Relaxed structures: amorphous Sn46Zn32In22 oxide

A learned potential made each cell by melting and quenching, and DFT then relaxed it at 0 K.

A cell of the glass, with its volume free (In8O60Sn18Zn12), relaxed in r2SCAN+rVV10:
98
Lattice="10.7213 0 0 0 10.7213 0 0 0 10.7213" pbc="T T T"
O 9.473 0.683 0.076
O 9.071 5.463 0.34
O 3.439 2.854 0.516
Sn 7.706 1.593 0.58
O 0.252 8.662 0.55
O 7.46 10.189 0.689
O 5.731 1.485 1.013
In 7.489 6.835 1.02
O 1.238 4.953 1.079
O 2.756 7.383 1.295
O 3.113 10.254 1.257
In 2.208 1.438 1.523
Sn 10.27 3.945 1.508
Sn 9.485 9.807 1.462
In 5.206 10.086 1.528
O 5.583 7.882 1.652
O 8.439 2.958 1.834
O 4.181 5.182 2.04
Zn 4.652 3.244 2.098
Sn 1.897 8.919 2.273
O 8.432 8.328 2.44
O 0.461 2.346 2.518
O 6.852 5.559 2.559
Sn 2.323 5.816 2.574
O 0.406 10.272 2.659
O 8.671 0.194 3.093
O 9.57 5.003 3.071
O 3.423 2.106 3.225
Sn 5.278 6.645 3.161
O 1.059 7.269 3.241
Sn 7.706 3.953 3.448
O 5.957 10.422 3.399
O 5.972 3.029 3.582
O 3.268 9.16 3.681
O 1.515 4.522 3.933
Sn 10.257 1.071 3.987
Sn 7.593 9.417 4.156
O 3.669 6.419 4.252
O 9.153 2.735 4.474
O 6.439 7.684 4.572
Sn 2.284 2.8 4.694
O 1.383 1.011 4.793
In 5.667 1.323 4.761
Sn 10.261 4.394 4.868
Zn 1.087 7.179 5.138
O 7.967 4.971 5.197
In 2.769 10.163 5.329
Zn 8.547 6.749 5.513
O 8.947 8.571 5.551
O 6.909 10.572 5.746
O 9.595 0.457 5.852
O 10.392 6.043 5.919
O 3.847 1.164 5.952
Zn 3.87 5.587 5.957
O 1.206 8.932 5.98
O 0.719 3.329 6.074
O 3.394 3.708 6.114
O 6.729 2.454 6.31
Zn 5.552 7.878 6.268
O 2.236 6.361 6.621
Zn 6.754 4.319 6.675
O 4.032 9.058 6.685
O 5.469 5.892 6.958
Sn 10.295 9.581 6.955
Sn 7.937 1.055 7.08
In 1.204 4.834 7.516
Sn 3.467 2.32 7.613
Zn 2.178 7.926 7.68
O 0.826 0.157 7.988
O 7.881 5.206 7.999
O 6.37 8.473 7.969
O 9.277 2.371 8.103
O 8.814 10.222 8.196
O 0.295 8.262 8.429
Sn 4.637 9.876 8.419
O 4.913 3.284 8.531
O 6.427 0.449 8.572
O 1.803 3.04 8.602
Zn 6.999 6.751 8.597
Zn 4.862 5.144 8.807
O 3.717 0.833 8.906
O 10.509 5.342 8.858
Sn 0.145 1.601 9.201
O 3.056 8.711 9.201
Sn 8.866 4.127 9.319
O 3.103 5.762 9.383
Sn 7.371 9.566 9.452
Zn 1.457 9.741 9.723
O 7.327 3.016 9.986
In 10.328 7.051 10.01
O 8.293 7.847 10.003
Zn 4.957 2.126 10.082
O 5.911 6.219 10.144
O 5.377 9.278 10.215
O 10.335 3.162 10.393
Zn 2.455 4.25 10.373
O 1.314 0.758 10.532
In 4.169 7.352 10.54

A cell of the glass, with its volume free (In10O63Sn18Zn12), relaxed in r2SCAN+rVV10:
103
Lattice="10.8714 0 0 0 10.8714 0 0 0 10.8714" pbc="T T T"
O 3.126 3.946 0.124
Zn 4.101 0.197 0.333
O 6.172 5.132 0.277
Zn 10.052 8.585 0.254
O 2.091 1.022 0.518
O 9.281 3.966 0.706
In 2.493 7.428 0.706
O 6.761 2.534 0.944
Sn 4.886 3.264 0.94
In 10.296 2.052 0.966
O 1.082 5.772 1.047
O 6.055 10.761 0.973
Sn 6.787 8.936 1.148
O 3.196 9.472 1.257
Sn 1.274 10.278 1.32
O 0.72 8.348 1.566
O 8.654 8.706 1.577
Zn 2.153 4.325 1.745
O 10.386 0.179 1.882
O 4.085 1.709 2.122
Zn 8.638 4.931 2.164
O 0.878 2.855 2.343
Zn 5.629 6.074 2.307
O 5.639 8.006 2.436
O 4.447 4.544 2.565
O 3.014 7.096 2.721
In 5.988 0.925 2.841
Zn 9.356 9.812 3.095
O 7.171 5.367 3.221
O 9.944 5.874 3.255
In 1.005 6.932 3.295
In 3.629 8.989 3.295
O 1.829 10.553 3.343
O 7.385 10.235 3.429
In 2.282 1.708 3.469
O 8.994 3.16 3.586
O 2.013 4.825 3.62
In 0.056 4.038 4.014
O 5.949 2.474 4.058
O 4.843 10.439 4.246
O 10.509 8.314 4.299
Sn 7.25 3.823 4.541
Sn 3.764 4.564 4.587
Zn 9.425 1.614 4.831
O 9.864 10.699 4.771
Sn 6.467 9.225 4.866
O 0.449 2.253 5.018
O 2.262 8.517 4.973
Sn 9.44 6.748 5.127
O 5.088 7.717 5.104
O 3.116 2.755 5.152
O 0.421 5.864 5.263
Sn 0.754 9.924 5.27
O 5.575 4.752 5.443
O 7.724 7.731 5.417
O 2.162 0.492 5.891
Zn 4.155 0.545 5.901
O 8.321 5.109 5.881
O 7.979 2.454 5.954
O 3.035 5.766 6.148
In 6.419 6.336 6.441
Sn 3.53 7.777 6.405
Sn 1.595 2.292 6.716
O 6.685 10.066 6.671
O 5.283 1.6 7.017
O 3.909 9.721 7.019
O 0.315 3.881 7.097
Sn 1.064 5.907 7.148
O 10.093 6.946 7.146
O 0.309 9.788 7.279
Sn 7.193 1.138 7.389
In 9.089 3.533 7.483
O 9.243 1.132 7.582
O 2.046 7.67 7.714
O 5.126 7.578 7.815
O 2.864 3.15 8.093
Zn 5.03 2.992 8.319
O 7.261 6.391 8.371
In 2.11 9.781 8.411
O 1.265 1.075 8.496
O 4.913 4.905 8.503
Sn 5.435 9.536 8.46
O 7.261 2.879 8.652
Sn 9.032 7.095 8.786
Sn 10.139 10.754 8.858
O 9.264 4.859 9.041
O 6.696 0.079 9.062
O 1.261 5.599 9.104
Zn 3.112 5.09 9.249
O 9.043 9.049 9.25
Sn 5.625 6.406 9.623
O 3.835 9.984 9.577
Sn 2.332 2.276 9.871
O 4.447 1.982 10.124
O 0.653 9.778 10.148
O 3.758 6.716 10.231
O 6.271 8.284 10.182
O 0.544 3.092 10.324
Zn 7.667 3.898 10.331
O 9.218 0.972 10.363
Sn 10.752 4.995 10.472
Zn 7.274 1.076 10.601
O 9.714 6.757 10.607

A cell of the glass, with its volume free (In8O61Sn18Zn13), relaxed in r2SCAN+rVV10:
100
Lattice="10.7504 0 0 0 10.7504 0 0 0 10.7504" pbc="T T T"
O 10.038 4.949 0.086
Sn 3.581 6.382 0.211
O 1.779 5.634 0.306
O 0.318 8.299 0.305
Zn 4.103 9.453 0.347
In 5.627 3.075 0.367
O 5.849 10.13 0.608
Sn 7.259 8.618 0.738
In 9.034 0.807 0.846
O 0.765 2.848 0.878
O 4.719 4.942 1
O 2.569 10.539 0.981
O 8.619 7.112 1.2
O 7.161 1.822 1.305
Sn 2.583 2.161 1.405
O 4.171 7.811 1.422
O 7.396 4.567 1.621
O 8.634 9.736 1.724
Sn 0.613 4.822 1.772
Sn 10.099 8.224 2.117
O 4.545 2.324 2.189
In 5.902 0.739 2.574
O 2.311 4.005 2.643
O 9.591 1.736 2.665
O 0.527 6.663 2.684
O 6.657 8.162 2.661
O 0.378 9.875 2.668
Zn 7.537 6.309 2.92
Sn 8.29 3.342 2.984
In 4.475 4.348 3.007
O 1.946 1.259 3.056
Sn 2.396 10.02 3.096
O 10.003 4.442 3.206
Sn 4.809 8.044 3.338
O 4.475 10.156 3.304
O 2.84 8.168 3.745
O 5.058 6.128 3.791
O 8.979 7.622 3.81
O 6.934 2.052 3.911
Sn 0.034 0.735 3.986
O 7.392 4.795 4.225
Zn 2.067 3.474 4.545
Zn 10.388 6.192 4.451
O 9.136 0.01 4.917
O 3.958 3.722 4.88
O 1.453 10.296 4.948
In 7.952 8.909 5.014
O 0.894 2.095 5.212
O 5.622 8.204 5.303
O 6.536 10.55 5.311
O 9.032 2.942 5.367
Zn 2.233 7.746 5.527
Sn 7.769 1.35 5.604
O 0.394 7.631 5.647
Zn 5.082 6.203 5.71
O 1.113 4.568 5.956
O 9.299 5.922 6.108
Zn 4.686 2.656 6.202
Sn 7.854 4.619 6.164
Sn 4.964 9.859 6.36
O 3.335 6.408 6.514
O 4.063 0.892 6.706
O 6.651 2.902 6.668
Sn 10.657 3.014 6.67
O 3.147 9.067 6.73
In 1.779 0.009 6.928
O 6.426 5.762 7.032
O 8.624 8.764 7.059
Sn 10.197 7.296 7.341
O 10.623 1.021 7.372
O 7.939 0.797 7.598
Sn 2.328 4.996 7.578
O 3.884 3.638 7.776
O 9.024 3.731 7.828
O 5.591 9.104 8.129
Zn 3.703 7.848 8.176
O 0.341 9.14 8.233
O 1.17 3.354 8.279
O 0.989 6.326 8.306
Zn 5.31 4.917 8.397
Sn 9.468 10.394 8.385
Zn 7.324 7.923 8.466
Sn 7.482 2.542 8.595
Zn 3.647 1.822 8.768
O 2.423 0.277 8.897
O 3.86 6.02 9.025
O 9.031 6.835 8.953
O 5.792 1.66 9.296
Zn 6.197 10.542 9.365
O 6.71 4.191 9.557
O 7.991 9.719 9.688
In 10.618 3.188 9.823
O 2.954 8.374 9.913
O 8.837 2.185 10.008
Zn 0.238 6.607 10.094
Sn 1.372 9.741 10.097
O 10.508 0.236 10.15
O 6.526 7.226 10.203
O 3.564 2.618 10.517
In 8.022 5.62 10.541

A cell of the glass, with its volume free (In8O60Sn18Zn12), relaxed in r2SCAN+rVV10:
98
Lattice="10.7438 0 0 0 10.7438 0 0 0 10.7438" pbc="T T T"
O 4.923 10.707 0.037
Sn 6.385 3.607 0.201
Zn 8.958 5.354 0.3
O 10.324 1.575 0.509
O 7.919 9.667 0.666
O 2.304 3.413 0.977
Sn 6.623 0.542 1.058
Sn 4.536 6.972 1.124
In 10.139 10.242 1.122
Sn 3.067 10.383 1.118
O 5.498 2.219 1.422
O 7.968 3.951 1.373
O 5.395 5.025 1.357
O 8.776 6.98 1.526
In 1.842 5.339 1.607
O 10.464 4.781 1.666
In 9.532 2.815 2.141
O 3.77 8.75 2.072
O 1.26 10.102 2.052
O 8.025 1.297 2.407
In 3.804 2.874 2.484
O 0.839 7.037 2.506
O 6.153 7.253 2.498
Sn 7.75 8.485 2.497
O 3.343 0.879 2.707
O 3.429 6.344 2.714
O 6.361 10.074 2.824
O 9.408 9.601 2.957
Sn 9.787 6.18 3.09
Sn 6.198 5.315 3.231
O 0.29 2.213 3.458
Sn 2.332 7.928 3.532
O 2.41 4.173 3.595
O 8.031 4.929 3.817
O 5.087 3.755 3.897
Zn 4.638 10.017 3.91
In 1.559 0.516 3.967
Sn 7.216 0.879 4.212
O 8.656 7.531 4.197
O 10.338 4.896 4.508
O 2.812 9.613 4.5
O 5.338 0.95 4.788
Sn 0.997 3.516 4.853
O 5.603 6.042 4.991
Sn 9.764 9.074 5.032
O 8.354 2.253 5.077
O 0.685 7.824 5.056
In 3.736 4.831 5.174
O 3.183 7.015 5.249
O 0.051 0.007 5.342
O 8.02 10.191 5.315
O 2.313 2.081 5.488
Sn 8.69 4.155 5.599
O 5.363 9.151 5.881
O 1.733 5.045 6.236
Zn 9.691 1.204 6.374
O 10.427 3.105 6.415
Sn 4.947 7.241 6.399
Zn 4.696 0.242 6.496
Sn 1.797 7.275 6.712
Zn 7.214 9.177 6.822
O 7.143 4.247 6.907
O 9.116 8.538 6.925
O 9.375 5.536 7.016
O 4.37 5.146 7.256
Zn 2.204 1.96 7.358
O 1.027 9.042 7.542
Zn 5.474 3.544 7.559
O 6.567 7.288 7.557
O 5.376 1.647 7.71
O 3.548 7.75 7.767
In 0.381 4.553 7.881
O 3.325 0.145 7.983
O 8.788 1.062 8.009
Sn 7.724 5.815 8.078
O 0.767 6.597 8.349
Zn 6.987 0.897 8.405
Sn 10.194 8.143 8.527
O 0.754 1.325 8.555
O 6.496 9.745 8.6
O 2.182 3.537 8.693
Sn 1.608 10.315 8.984
In 4.525 9.097 9.124
Zn 3.549 4.964 9.175
O 8.7 7.162 9.416
Zn 4.317 1.531 9.479
Zn 9.221 2.069 9.534
O 4.897 3.474 9.585
O 10.313 3.764 9.688
O 7.494 4.834 9.747
Zn 7.315 8.479 9.94
O 10.622 9.536 9.926
O 2.707 9.161 10.223
O 7.305 1.762 10.272
Sn 1.196 2.588 10.277
O 2.506 1.035 10.448
O 5.561 7.741 10.363
O 3.094 6.068 10.711

A cell of the glass, with its volume free (In10O64Sn18Zn13), relaxed in r2SCAN+rVV10:
105
Lattice="11.0588 0 0 0 11.0588 0 0 0 11.0588" pbc="T T T"
In 0.499 0.497 0.043
Zn 3.152 3.085 0.054
O 7.817 9.715 0.154
Sn 3.54 7.541 0.274
Zn 6.842 7.914 0.391
O 5.576 0.185 0.691
O 4.983 3.14 0.71
O 9.829 3.802 0.72
O 10.35 10.058 0.913
O 8.73 7.258 1.084
O 7.778 1.844 1.238
O 3.809 9.374 1.245
O 4.434 6.061 1.403
O 2.19 3.833 1.57
In 8.637 11.007 1.646
O 10.68 1.495 1.732
Sn 9.108 5.425 1.743
O 0.09 5.648 1.797
O 2.123 7.36 1.756
Sn 5.8 1.818 1.873
O 6.228 8.069 2.296
In 0.25 3.524 2.435
O 7.251 5.096 2.403
Sn 2.666 5.572 2.434
O 1.719 10.834 2.587
Sn 5.254 9.843 2.658
Zn 2.241 8.987 2.806
O 7.102 10.714 3.03
O 4.5 0.689 3.078
Sn 5.811 6.256 3.051
Sn 0.091 0.52 3.433
O 9.519 4.327 3.508
O 6.21 2.669 3.625
Zn 8.024 3.112 3.685
O 9.99 9.999 3.779
O 4.147 5.548 3.893
O 4.019 8.879 3.893
Zn 2.803 0.953 4.004
O 1.666 4.861 4.071
O 9.209 1.401 4.151
O 0.747 2.258 4.177
O 1.403 8.057 4.668
O 10.093 6.924 4.791
Zn 3.321 4.105 4.869
O 6.674 6.221 4.947
Zn 5.347 1.6 4.986
In 7.977 10.946 5.006
Sn 10.6 8.783 5.212
O 1.827 10.889 5.244
O 3.508 2.288 5.382
In 8.699 5.546 5.396
Zn 2.953 9.106 5.417
In 0.861 6.076 5.525
O 6.007 10.953 5.603
In 10.194 2.554 5.711
O 8.068 3.579 5.764
O 8.765 9.299 6.059
O 10.605 4.539 6.252
O 3.935 4.659 6.681
In 5.664 6.064 6.752
O 8.595 1.275 6.873
O 0.308 9.475 6.913
O 0.055 1.252 7.136
O 5.615 2.144 7.099
Sn 1.687 0.017 7.245
O 8.552 6.607 7.266
O 6.1 8.213 7.307
O 3.037 9.36 7.293
Zn 5.861 0.133 7.473
Sn 3.671 2.782 7.487
O 1.383 6.614 7.532
Sn 7.433 2.86 7.565
Sn 8.018 8.539 7.812
O 1.771 3.738 7.998
O 3.163 1.013 8.079
O 6.686 4.759 8.099
O 4.169 6.748 8.051
Zn 10.988 4.305 8.179
Sn 9.731 0.167 8.259
O 7.624 10.51 8.36
Sn 2.785 5.418 8.479
O 9.09 3.544 8.618
Sn 4.522 8.637 8.552
In 1.002 8.446 8.673
O 9.723 9.218 8.83
Sn 8.43 5.589 9.06
O 5.095 10.493 9.13
O 0.774 10.691 9.111
O 4.009 3.807 9.319
O 6.988 2.088 9.521
O 10.399 5.601 9.488
O 7.978 7.496 9.655
O 2.87 8.86 9.856
O 9.717 1.149 10.049
Zn 6.796 0.002 10.128
Zn 5.801 3.911 10.16
O 5.267 7.816 10.329
O 2.427 6.029 10.362
O 0.309 7.927 10.542
Sn 8.597 2.78 10.623
O 7.569 4.647 10.664
In 3.712 10.818 10.729
Sn 9.534 8.589 10.824
O 2.405 1.283 11.018
Zn 0.519 6.053 11.018
